Relaxed surfaces of ZrAsP (Pnma)

Miller indices refer to the conventional cell with roughly a = 6.7 Å, b = 3.6 Å, c = 9.0 Å. A slab's termination, or an adsorbate's site, needn't be the most stable one. Unless it was free, the lattice is the bulk crystal's, which may come from another functional.

A (210) slab (20 As, 20 P and 20 Zr atoms), relaxed in r2SCAN:
60
Lattice="8.8958 0 0 0 9.8495 0 0 0 25.8276" pbc="T T F"
Zr 7.486 2.654 7.823
As 5.778 4.808 7.799
Zr 5.858 7.579 7.823
As 7.566 9.732 7.799
P 0.311 4.785 7.986
P 4.137 9.71 7.986
As 1.296 1.954 8.07
P 4.787 1.959 8.099
As 3.152 6.879 8.07
P 8.557 6.884 8.099
Zr 3.003 4.117 8.541
Zr 1.445 9.041 8.541
Zr 5.901 0.382 10.042
Zr 7.442 5.307 10.042
P 4.113 2.454 10.369
As 7.596 2.542 10.411
P 0.335 7.378 10.369
As 5.748 7.467 10.411
P 4.818 4.694 10.47
P 8.526 9.619 10.47
As 1.288 4.653 10.566
As 3.16 9.578 10.566
Zr 1.404 1.864 10.867
Zr 3.044 6.789 10.867
Zr 5.872 3.045 12.475
Zr 7.471 7.97 12.475
P 0.351 0.21 12.792
As 5.749 0.272 12.834
P 4.097 5.134 12.792
As 7.595 5.197 12.834
As 3.147 2.391 12.993
P 8.545 2.453 13.035
As 1.301 7.316 12.993
P 4.799 7.378 13.035
Zr 1.425 4.542 13.352
Zr 3.023 9.467 13.352
Zr 7.492 0.799 14.961
Zr 5.852 5.724 14.961
As 5.736 2.934 15.261
As 7.608 7.859 15.261
As 1.3 0.12 15.416
P 0.37 2.893 15.358
As 3.148 5.045 15.416
P 4.078 7.818 15.358
P 4.783 0.209 15.459
P 8.561 5.134 15.459
Zr 2.994 2.281 15.786
Zr 1.454 7.206 15.786
Zr 7.451 3.471 17.286
Zr 5.893 8.396 17.286
P 4.109 0.704 17.728
P 0.339 5.628 17.728
As 7.6 0.709 17.758
P 4.758 2.802 17.842
As 5.744 5.633 17.758
P 8.585 7.727 17.842
Zr 1.41 0.008 18.005
As 1.33 2.78 18.028
Zr 3.038 4.933 18.005
As 3.118 7.705 18.028

A (101) slab (8 As, 8 P and 8 Zr atoms), relaxed in r2SCAN:
24
Lattice="3.6212 0 0 0 11.1218 0 0 0 25.1028" pbc="T T F"
As 2.716 3.793 7.512
Zr 0.905 1.852 7.876
As 0.905 10.273 8.474
P 2.716 7.053 9.1
Zr 0.905 4.893 9.339
P 2.716 0.756 9.498
P 0.905 2.344 10.339
Zr 2.716 9.4 10.483
P 0.905 7.266 10.623
As 2.716 4.232 11.321
Zr 2.716 1.475 12.173
As 0.905 10.513 12.29
As 2.716 7.724 12.812
Zr 0.905 5.64 12.93
As 0.905 2.883 13.782
P 2.716 10.971 14.48
Zr 0.905 8.837 14.62
P 2.716 4.771 14.764
P 0.905 6.36 15.605
Zr 2.716 2.222 15.764
P 0.905 0.063 16.003
As 2.716 7.965 16.629
Zr 2.716 5.263 17.227
As 0.905 3.322 17.591

A (102) slab (12 As, 12 P and 12 Zr atoms), relaxed in r2SCAN with the first 14 atoms held:
36
Lattice="3.6212 0 0 0 16.0429 0 0 0 25.7455" pbc="T T F"
As 0.905 2.256 10.843
P 2.716 4.472 11.201
P 0.905 6.016 11.408
As 2.716 8.232 11.767
As 2.716 12.065 12.034
P 2.716 15.65 12.483
Zr 0.905 10.092 12.793
Zr 2.716 2.315 12.956
Zr 0.905 13.728 13.355
Zr 2.716 5.951 13.518
P 0.905 0.393 13.828
As 0.905 3.978 14.277
As 0.905 7.811 14.544
P 2.716 10.027 14.903
P 0.905 0.216 7.503
P 2.716 14.826 7.626
As 2.716 2.687 8.119
As 2.716 6.518 8.342
P 2.716 10.262 8.677
Zr 0.905 4.529 9.118
Zr 2.716 12.866 9.405
Zr 0.905 8.099 9.628
Zr 2.716 0.43 9.765
P 0.905 10.839 10.038
As 0.905 14.531 10.617
P 0.905 11.567 15.094
As 2.716 13.793 15.426
P 2.716 5.33 16.298
Zr 0.905 15.522 16.497
Zr 2.716 8.02 16.695
Zr 0.905 3.309 16.849
As 2.716 1.413 17.143
Zr 2.716 11.597 17.178
P 0.905 5.819 17.645
As 0.905 9.601 17.964
As 0.905 13.47 18.182

A (001) slab (8 As, 8 P and 8 Zr atoms), relaxed in r2SCAN with the first 12 atoms held:
24
Lattice="3.6212 0 0 0 6.6753 0 0 0 31.8616" pbc="T T F"
P 2.716 5.975 11.948
P 0.905 0.7 12.632
As 2.716 2.743 13.562
Zr 0.905 4.859 13.74
Zr 0.905 1.522 15.288
As 2.716 6.08 15.466
P 0.905 4.038 16.396
P 2.716 2.638 17.08
As 0.905 0.595 18.01
Zr 2.716 5.154 18.188
Zr 2.716 1.816 19.736
As 0.905 3.932 19.914
P 0.905 4.044 7.458
P 2.716 2.799 8.134
As 0.905 0.62 9.081
Zr 2.716 5.204 9.363
Zr 2.716 1.824 10.811
As 0.905 3.964 11.044
P 2.716 5.936 20.793
P 0.905 0.668 21.419
Zr 0.905 4.943 22.635
As 2.716 3.01 23.121
Zr 0.905 1.282 23.898
As 2.716 6.088 24.41
